Relaxed structures: F-43m GaAs(111)B on P-3m1 CaZn2As2(0001)

4 cells of GaAs(111)B on 4 of CaZn2As2(0001), with [01-1] along [11-20]; the film is strained by +3.5% and +3.5% in the plane and −1.4% along its normal. The learned potential PET-MAD placed the film on the substrate, for up to three pairs of terminations. DFT then relaxed up to 6 Å on each side of the interface, with the rest of the substrate held and the rest of the film rigid, and the same atoms of each slab alone.

The strained slab of F-43m GaAs(111)B alone (28 As and 28 Ga atoms), relaxed in r2SCAN+rVV10:
56
Lattice="8.2672 0 0 -4.1336 7.1596 0 0 0 33.6" pbc="T T F"
Ga 0.014 4.752 6.469
As 4.122 2.38 7.4
As -0.01 2.513 7.681
As -1.933 5.875 7.677
As 1.94 5.891 7.682
Ga 4.136 7.145 8.099
Ga 4.128 0.161 8.495
Ga 2.199 3.489 8.502
Ga 6.046 3.483 8.495
As 4.128 7.15 10.7
As 2.06 3.571 10.931
As 6.185 3.57 10.925
As -0.01 7.158 10.925
Ga 2.054 1.188 11.63
Ga 6.187 1.188 11.63
Ga -0.013 4.768 11.63
Ga 4.121 4.768 11.63
As 2.053 1.188 14.077
As 6.187 1.188 14.077
As -0.013 4.768 14.077
As 4.12 4.768 14.077
Ga -0.013 2.381 14.846
Ga 4.121 2.381 14.846
Ga -2.08 5.961 14.846
Ga 2.054 5.961 14.846
As -0.014 2.381 17.293
As 4.12 2.381 17.293
As -2.08 5.961 17.293
As 2.053 5.961 17.293
Ga 2.054 3.574 18.062
Ga 6.187 3.574 18.062
Ga -0.013 7.154 18.062
Ga 4.121 7.154 18.062
As 2.053 3.574 20.509
As 6.187 3.574 20.509
As -0.013 7.154 20.509
As 4.12 7.154 20.509
Ga 2.054 1.188 21.279
Ga 6.187 1.188 21.279
Ga -0.013 4.768 21.279
Ga 4.121 4.768 21.279
As 2.06 1.185 23.723
As 6.187 1.186 23.723
As -0.009 4.771 23.723
As 4.123 4.767 23.717
Ga -0.01 2.382 24.468
Ga 4.123 2.378 24.535
Ga -2.074 5.961 24.533
Ga 2.055 5.962 24.535
As 4.124 2.146 27.022
As -0.008 2.375 26.962
As -1.876 6.07 27.022
As 1.857 6.072 27.023
Ga 2.223 3.663 27.095
Ga 6.029 3.661 27.091
Ga 4.125 6.962 27.094

The interface (60 As, 16 Ca, 28 Ga and 32 Zn atoms), relaxed in r2SCAN+rVV10:
136
Lattice="8.2672 0 0 -4.1336 7.1596 0 0 0 64.8" pbc="T T F"
Zn 2.067 1.195 6.806
Zn 6.2 1.195 6.806
Zn 0 4.774 6.806
Zn 4.134 4.774 6.806
As -0.003 2.387 7.179
As 4.131 2.387 7.179
As -2.07 5.967 7.179
As 2.064 5.967 7.179
Ca 0.002 0.005 9.119
Ca 4.136 0.005 9.119
Ca -2.064 3.585 9.119
Ca 2.069 3.585 9.119
As 2.067 1.193 10.92
As 6.2 1.193 10.92
As 0 4.773 10.92
As 4.133 4.773 10.92
Zn 0 2.386 11.687
Zn 4.134 2.386 11.687
Zn -2.067 5.966 11.687
Zn 2.067 5.966 11.687
Zn 2.067 1.193 13.501
Zn 6.2 1.193 13.501
Zn 0 4.773 13.501
Zn 4.134 4.773 13.501
As 0 2.386 14.274
As 4.134 2.386 14.274
As -2.067 5.966 14.274
As 2.067 5.966 14.274
Ca 0 0 16.076
Ca 4.134 0 16.076
Ca -2.067 3.58 16.076
Ca 2.067 3.58 16.076
As 2.067 1.193 17.878
As 6.2 1.193 17.878
As 0 4.773 17.878
As 4.134 4.773 17.878
Zn 0 2.386 18.65
Zn 4.134 2.386 18.65
Zn -2.067 5.966 18.65
Zn 2.067 5.966 18.65
Zn 2.067 1.193 20.464
Zn 6.2 1.193 20.464
Zn 0 4.773 20.464
Zn 4.134 4.773 20.464
As 0 2.386 21.236
As 4.134 2.386 21.236
As -2.067 5.966 21.236
As 2.067 5.966 21.236
Ca 0 0 23.038
Ca 4.134 0 23.038
Ca -2.067 3.58 23.038
Ca 2.067 3.58 23.038
As 2.067 1.193 24.84
As 6.2 1.193 24.84
As 0 4.773 24.84
As 4.134 4.773 24.84
Zn 0 2.386 25.613
Zn 4.134 2.386 25.613
Zn -2.067 5.966 25.613
Zn 2.067 5.966 25.613
Zn 2.067 1.193 27.427
Zn 6.2 1.193 27.427
Zn 0 4.773 27.427
Zn 4.134 4.773 27.427
As 0.007 2.382 28.173
As 4.147 2.383 28.173
As -2.057 5.956 28.173
As 2.077 5.96 28.171
Ca 0.021 0.003 30.032
Ca 4.128 0.003 30.033
Ca 2.075 3.559 30.032
Ca -2.056 3.573 30.07
As 2.068 1.192 31.798
As 6.204 1.188 31.855
As 0.006 4.772 31.854
As 4.138 4.77 31.867
Zn 2.085 5.955 32.302
Zn 0.042 2.362 32.531
Zn 4.129 2.354 32.525
Zn -2.041 5.986 32.525
As -0.053 2.419 35.029
As 4.182 2.413 35.023
As -2.063 5.915 35.023
Ga 0.376 0.218 35.985
Ga 3.73 0.236 35.995
Ga 2.067 3.147 35.986
Ga 6.194 3.586 35.966
As 4.138 0 38.395
As 8.253 0 38.392
As 2.062 3.596 38.392
As 6.196 3.585 38.412
Ga 2.06 1.2 39.164
Ga 6.194 1.214 39.159
Ga -0.019 4.772 39.159
Ga 4.141 4.772 39.158
As 2.05 1.205 41.624
As 6.184 1.205 41.624
As -0.016 4.784 41.624
As 4.117 4.784 41.624
Ga -0.016 2.398 42.393
Ga 4.118 2.398 42.393
Ga -2.083 5.977 42.393
Ga 2.051 5.977 42.393
As -0.016 2.398 44.84
As 4.117 2.398 44.84
As -2.083 5.978 44.84
As 2.05 5.978 44.84
Ga 4.118 0.011 45.609
Ga 8.251 0.011 45.609
Ga 2.051 3.591 45.609
Ga 6.184 3.591 45.609
As 4.117 0.011 48.056
As 8.251 0.011 48.056
As 2.05 3.591 48.056
As 6.184 3.591 48.056
Ga 2.051 1.204 48.825
Ga 6.184 1.204 48.825
Ga -0.016 4.784 48.825
Ga 4.118 4.784 48.825
As 2.05 1.205 51.273
As 6.184 1.205 51.273
As -0.016 4.784 51.273
As 4.117 4.784 51.273
Ga -0.017 2.398 52.011
Ga 4.118 2.396 52.016
Ga -2.083 5.979 52.011
Ga 2.047 5.979 52.018
As 4.123 2.273 54.543
As -1.976 6.033 54.535
As 1.953 6.031 54.549
As -0.012 2.392 54.584
Ga 6.12 3.627 54.844
Ga 2.126 3.623 54.852
Ga 4.125 7.085 54.853
Ga 4.118 0.005 55.781
As -0.084 7.157 58.047

The strained slab of F-43m GaAs(111)B alone (28 As and 28 Ga atoms), relaxed in r2SCAN+rVV10:
56
Lattice="8.2672 0 0 -4.1336 7.1596 0 0 0 38.4" pbc="T T F"
As -0.042 2.413 7.69
As 4.196 2.403 7.69
As -2.049 5.907 7.69
Ga 0.512 0.284 8.725
Ga 3.639 0.287 8.731
Ga 2.079 2.997 8.725
Ga -2.059 3.577 8.718
As 2.07 3.615 11.105
As 0.037 7.14 11.111
As 4.106 7.141 11.105
As -2.064 3.579 11.155
Ga 2.069 1.193 11.866
Ga 6.203 1.215 11.878
Ga -0.017 4.761 11.878
Ga 4.153 4.763 11.878
As 2.064 1.195 14.336
As 6.197 1.195 14.336
As -0.003 4.775 14.336
As 4.131 4.775 14.336
Ga -0.002 2.388 15.105
Ga 4.131 2.388 15.105
Ga -2.069 5.968 15.105
Ga 2.064 5.968 15.105
As -0.003 2.388 17.552
As 4.131 2.388 17.552
As -2.07 5.968 17.552
As 2.064 5.968 17.552
Ga 4.131 0.002 18.321
Ga 8.265 0.002 18.321
Ga 2.064 3.581 18.321
Ga 6.198 3.581 18.321
As 4.131 0.002 20.768
As 8.264 0.002 20.768
As 2.064 3.582 20.768
As 6.197 3.582 20.768
Ga 2.064 1.195 21.537
Ga 6.198 1.195 21.537
Ga -0.002 4.775 21.537
Ga 4.131 4.775 21.537
As 2.064 1.195 23.984
As 6.197 1.195 23.984
As -0.003 4.775 23.984
As 4.131 4.775 23.984
Ga -0.003 2.388 24.723
Ga 4.131 2.386 24.727
Ga -2.069 5.969 24.723
Ga 2.061 5.97 24.73
As -1.963 6.023 27.247
As 4.137 2.263 27.255
As 0.002 2.382 27.296
As 1.966 6.022 27.261
Ga 2.14 3.613 27.564
Ga 6.133 3.618 27.555
Ga 4.138 7.075 27.564
Ga -0.002 7.155 28.493
As -0.07 7.147 30.759
